Relaxed structures: MnPdTe4

The outermost plane of Mn on both faces of a (010) film of MnPdTe4 was replaced by Fe, Ni or Cd. The film has 24 atoms in its cell. They relaxed, at the in-plane lattice that an earlier step gave it.

A (010) film of MnPdTe4, about 8 Å thick ({11-20} on the underlying hexagonal axes), spin-polarized, relaxed in PBEsol:
24
Lattice="10.7829 0.0428 0 0.0247 6.8714 0 0 0 19.0208" pbc="T T F"
Te 6.655 1.253 6.48
Te 4.153 5.662 6.48
Te 1.086 1.056 6.659
Te 9.721 5.858 6.659
Pd 0.012 3.436 6.845
Mn 5.404 3.457 6.801
Pd 5.391 0.021 8.515
Te 3.872 2.224 8.466
Te 6.936 4.69 8.466
Te 9.289 2.24 8.634
Te 1.519 4.674 8.634
Mn 0 0 8.781
Mn 5.404 3.457 10.24
Te 6.898 1.26 10.387
Te 3.91 5.654 10.387
Pd 0.012 3.436 10.506
Te 1.532 1.233 10.555
Te 9.275 5.681 10.555
Mn 0 0 12.22
Pd 5.391 0.021 12.175
Te 4.318 2.401 12.362
Te 6.49 4.513 12.362
Te 9.532 2.247 12.541
Te 1.276 4.667 12.541

A (010) film of MnPdTe4, about 8 Å thick ({11-20} on the underlying hexagonal axes), with Fe for the outermost Mn, spin-polarized, relaxed in PBEsol:
24
Lattice="10.7829 0.0428 0 0.0247 6.8714 0 0 0 19.0713" pbc="T T F"
Te 6.592 1.362 6.543
Te 4.216 5.552 6.543
Te 1.08 1.036 6.811
Te 9.728 5.879 6.811
Pd 0.012 3.436 6.901
Fe 5.404 3.457 7.116
Te 3.814 2.183 8.448
Te 6.993 4.731 8.448
Pd 5.391 0.021 8.545
Te 9.293 2.212 8.665
Te 1.515 4.702 8.665
Mn 0 0 8.975
Mn 5.404 3.457 10.096
Te 6.894 1.288 10.406
Te 3.914 5.626 10.406
Pd 0.012 3.436 10.526
Te 1.59 1.274 10.624
Te 9.218 5.64 10.624
Fe 0 0 11.955
Pd 5.391 0.021 12.17
Te 4.324 2.422 12.26
Te 6.484 4.493 12.26
Te 9.595 2.137 12.529
Te 1.213 4.777 12.529

A (010) film of MnPdTe4, about 8 Å thick ({11-20} on the underlying hexagonal axes), with Ni for the outermost Mn, spin-polarized, relaxed in PBEsol:
24
Lattice="10.7829 0.0428 0 0.0247 6.8714 0 0 0 19.0713" pbc="T T F"
Te 6.511 1.329 6.646
Te 4.297 5.585 6.646
Te 1.06 1.032 6.694
Te 9.748 5.882 6.694
Pd 0.012 3.436 6.858
Ni 5.404 3.457 7.152
Te 3.837 2.192 8.523
Te 6.971 4.723 8.523
Te 9.253 2.182 8.575
Te 1.554 4.733 8.575
Pd 5.391 0.021 8.681
Mn 0 0 8.882
Mn 5.404 3.457 10.19
Pd 0.012 3.436 10.39
Te 1.567 1.265 10.548
Te 6.933 1.318 10.496
Te 3.874 5.596 10.496
Te 9.241 5.649 10.548
Ni 0 0 11.92
Pd 5.391 0.021 12.213
Te 9.676 2.17 12.426
Te 4.344 2.425 12.377
Te 6.464 4.489 12.377
Te 1.132 4.744 12.426

A (010) film of MnPdTe4, about 8 Å thick ({11-20} on the underlying hexagonal axes), with Cd for the outermost Mn, spin-polarized, relaxed in PBEsol:
24
Lattice="10.7829 0.0428 0 0.0247 6.8714 0 0 0 19.0713" pbc="T T F"
Te 1.001 1.044 6.381
Te 9.807 5.87 6.381
Te 6.72 1.029 6.593
Cd 5.404 3.457 6.57
Te 4.087 5.885 6.593
Pd 0.012 3.436 6.762
Te 9.224 2.191 8.479
Te 1.584 4.724 8.479
Mn 0 0 8.558
Pd 5.391 0.021 8.725
Te 3.925 2.212 8.825
Te 6.882 4.702 8.825
Te 1.479 1.245 10.247
Te 9.329 5.669 10.247
Pd 0.012 3.436 10.347
Mn 5.404 3.457 10.513
Te 6.963 1.309 10.593
Te 3.845 5.605 10.593
Pd 5.391 0.021 12.31
Cd 0 0 12.502
Te 9.466 2.471 12.478
Te 1.341 4.443 12.478
Te 4.403 2.413 12.69
Te 6.404 4.501 12.69
